Relaxed structures from a DFT study of Hf(NEtMe)4 adsorbed on bare Pt(111)

They can include metastable forms and reference structures, such as a clean host or a free molecule. Learned potentials proposed many of the starting structures, and made any amorphous part.

A slab (Pt100), relaxed in rev-vdW-DF2 with the first 50 atoms held:
100
Lattice="13.9793 0 0 -6.9897 12.1064 0 0 0 31.2263" pbc="T T F"
Pt 0 1.615 5.037
Pt 2.796 1.615 5.037
Pt 5.591 1.615 5.037
Pt 8.388 1.615 5.037
Pt 11.183 1.615 5.037
Pt -1.398 4.035 5.037
Pt 1.398 4.035 5.037
Pt 4.193 4.035 5.037
Pt 6.99 4.035 5.037
Pt 9.786 4.035 5.037
Pt -2.796 6.457 5.037
Pt 0 6.457 5.037
Pt 2.796 6.457 5.037
Pt 5.591 6.457 5.037
Pt 8.388 6.457 5.037
Pt -4.193 8.878 5.037
Pt -1.398 8.878 5.037
Pt 1.398 8.878 5.037
Pt 4.193 8.878 5.037
Pt 6.99 8.878 5.037
Pt -5.592 11.299 5.037
Pt -2.796 11.299 5.037
Pt 0 11.299 5.037
Pt 2.796 11.299 5.037
Pt 5.591 11.299 5.037
Pt 1.398 0.807 7.319
Pt 4.193 0.807 7.319
Pt 6.99 0.807 7.319
Pt 9.786 0.807 7.319
Pt 12.581 0.807 7.319
Pt 0 3.228 7.319
Pt 2.796 3.228 7.319
Pt 5.591 3.228 7.319
Pt 8.388 3.228 7.319
Pt 11.183 3.228 7.319
Pt -1.398 5.65 7.319
Pt 1.398 5.65 7.319
Pt 4.193 5.65 7.319
Pt 6.99 5.65 7.319
Pt 9.786 5.65 7.319
Pt -2.796 8.07 7.319
Pt 0 8.07 7.319
Pt 2.796 8.07 7.319
Pt 5.591 8.07 7.319
Pt 8.388 8.07 7.319
Pt -4.193 10.492 7.319
Pt -1.398 10.492 7.319
Pt 1.398 10.492 7.319
Pt 4.193 10.492 7.319
Pt 6.99 10.492 7.319
Pt -1.395 2.42 9.578
Pt 1.401 2.42 9.579
Pt 4.196 2.42 9.579
Pt 6.992 2.42 9.578
Pt 9.788 2.42 9.579
Pt -2.793 4.841 9.579
Pt 0.003 4.841 9.579
Pt 2.798 4.841 9.579
Pt 5.594 4.841 9.578
Pt 8.39 4.841 9.579
Pt -4.191 7.262 9.579
Pt -1.395 7.262 9.579
Pt 1.401 7.262 9.579
Pt 4.196 7.262 9.579
Pt 6.992 7.262 9.579
Pt -5.589 9.683 9.579
Pt -2.793 9.683 9.579
Pt 0.003 9.683 9.579
Pt 2.799 9.683 9.579
Pt 5.594 9.683 9.579
Pt -6.987 12.105 9.579
Pt -4.191 12.105 9.579
Pt -1.395 12.105 9.579
Pt 1.401 12.105 9.579
Pt 4.197 12.105 9.579
Pt 0.002 1.613 11.873
Pt 2.798 1.613 11.873
Pt 5.594 1.613 11.873
Pt 8.39 1.613 11.873
Pt 11.186 1.613 11.873
Pt -1.396 4.034 11.873
Pt 1.4 4.034 11.873
Pt 4.196 4.034 11.873
Pt 6.992 4.034 11.873
Pt 9.788 4.034 11.873
Pt -2.793 6.455 11.873
Pt 0.002 6.455 11.873
Pt 2.798 6.455 11.873
Pt 5.594 6.455 11.873
Pt 8.39 6.455 11.873
Pt -4.191 8.877 11.873
Pt -1.396 8.876 11.873
Pt 1.4 8.876 11.873
Pt 4.196 8.877 11.873
Pt 6.992 8.876 11.873
Pt -5.59 11.298 11.873
Pt -2.793 11.298 11.873
Pt 0.002 11.298 11.873
Pt 2.798 11.298 11.873
Pt 5.594 11.298 11.873

A slab (Pt100), relaxed in vdW-DF2 with the first 50 atoms held:
100
Lattice="14.5539 0 0 -7.2769 12.604 0 0 0 32.5097" pbc="T T F"
Pt 0 1.681 5.243
Pt 2.911 1.681 5.243
Pt 5.821 1.681 5.243
Pt 8.732 1.681 5.243
Pt 11.643 1.681 5.243
Pt -1.456 4.201 5.243
Pt 1.456 4.201 5.243
Pt 4.366 4.201 5.243
Pt 7.277 4.201 5.243
Pt 10.188 4.201 5.243
Pt -2.911 6.722 5.243
Pt 0 6.722 5.243
Pt 2.911 6.722 5.243
Pt 5.821 6.722 5.243
Pt 8.732 6.722 5.243
Pt -4.366 9.243 5.243
Pt -1.456 9.243 5.243
Pt 1.456 9.243 5.243
Pt 4.366 9.243 5.243
Pt 7.277 9.243 5.243
Pt -5.821 11.763 5.243
Pt -2.911 11.763 5.243
Pt 0 11.763 5.243
Pt 2.911 11.763 5.243
Pt 5.821 11.763 5.243
Pt 1.456 0.84 7.62
Pt 4.366 0.84 7.62
Pt 7.277 0.84 7.62
Pt 10.188 0.84 7.62
Pt 13.098 0.84 7.62
Pt 0 3.361 7.62
Pt 2.911 3.361 7.62
Pt 5.821 3.361 7.62
Pt 8.732 3.361 7.62
Pt 11.643 3.361 7.62
Pt -1.456 5.882 7.62
Pt 1.456 5.882 7.62
Pt 4.366 5.882 7.62
Pt 7.277 5.882 7.62
Pt 10.188 5.882 7.62
Pt -2.911 8.402 7.62
Pt 0 8.402 7.62
Pt 2.911 8.402 7.62
Pt 5.821 8.402 7.62
Pt 8.732 8.402 7.62
Pt -4.366 10.923 7.62
Pt -1.456 10.923 7.62
Pt 1.456 10.923 7.62
Pt 4.366 10.923 7.62
Pt 7.277 10.923 7.62
Pt 0 0 9.969
Pt 2.91 0 9.969
Pt 5.821 0 9.969
Pt 8.732 0 9.969
Pt 11.643 0 9.969
Pt -1.456 2.521 9.969
Pt 1.455 2.521 9.969
Pt 4.366 2.521 9.969
Pt 7.277 2.521 9.969
Pt 10.187 2.521 9.969
Pt -2.911 5.042 9.969
Pt 0 5.042 9.969
Pt 2.91 5.042 9.969
Pt 5.821 5.042 9.969
Pt 8.732 5.042 9.969
Pt -4.366 7.562 9.969
Pt -1.456 7.562 9.969
Pt 1.455 7.562 9.969
Pt 4.366 7.562 9.969
Pt 7.277 7.562 9.969
Pt -5.822 10.083 9.969
Pt -2.911 10.083 9.969
Pt 0 10.083 9.969
Pt 2.91 10.083 9.969
Pt 5.821 10.083 9.969
Pt 0.001 1.68 12.362
Pt 2.911 1.68 12.362
Pt 5.822 1.68 12.362
Pt 8.733 1.68 12.362
Pt 11.644 1.68 12.362
Pt -1.455 4.2 12.361
Pt 1.456 4.2 12.362
Pt 4.367 4.2 12.362
Pt 7.277 4.2 12.361
Pt 10.188 4.2 12.362
Pt -2.91 6.721 12.362
Pt 0.001 6.721 12.362
Pt 2.911 6.721 12.362
Pt 5.822 6.721 12.362
Pt 8.733 6.721 12.362
Pt -4.365 9.242 12.362
Pt -1.455 9.242 12.362
Pt 1.456 9.242 12.362
Pt 4.367 9.242 12.362
Pt 7.277 9.242 12.362
Pt -5.821 11.763 12.362
Pt -2.91 11.763 12.362
Pt 0.001 11.763 12.362
Pt 2.911 11.763 12.362
Pt 5.822 11.763 12.362
